Relaxed surfaces of CSY2 (R-3m)

Miller indices refer to the conventional cell with roughly a = 3.8 Å, c = 18.5 Å. A slab's termination, or an adsorbate's site, needn't be the most stable one. Unless it was free, the lattice is the bulk crystal's, which may come from another functional.

A (10-14) slab (6 C, 6 S and 12 Y atoms), relaxed in r2SCAN:
24
Lattice="3.7203 0 0 0 7.6733 0 0 0 28.9254" pbc="T T F"
S 1.86 2 7.646
Y 0 4.193 7.786
C 1.86 5.803 7.993
Y 0 7.546 7.978
C 0 0.028 10.447
Y 1.86 5.96 10.364
S 0 3.825 10.465
Y 1.86 1.712 10.562
Y 0 0.109 12.978
C 1.86 1.809 13.122
S 1.86 5.643 13.146
Y 0 3.52 13.274
Y 1.86 1.891 15.651
C 0 3.603 15.803
S 0 7.442 15.779
Y 1.86 5.302 15.947
Y 0 3.699 18.364
S 1.86 1.587 18.46
C 1.86 5.383 18.479
Y 0 7.124 18.561
Y 1.86 5.539 20.948
C 0 7.282 20.932
Y 1.86 1.218 21.14
S 0 3.411 21.279
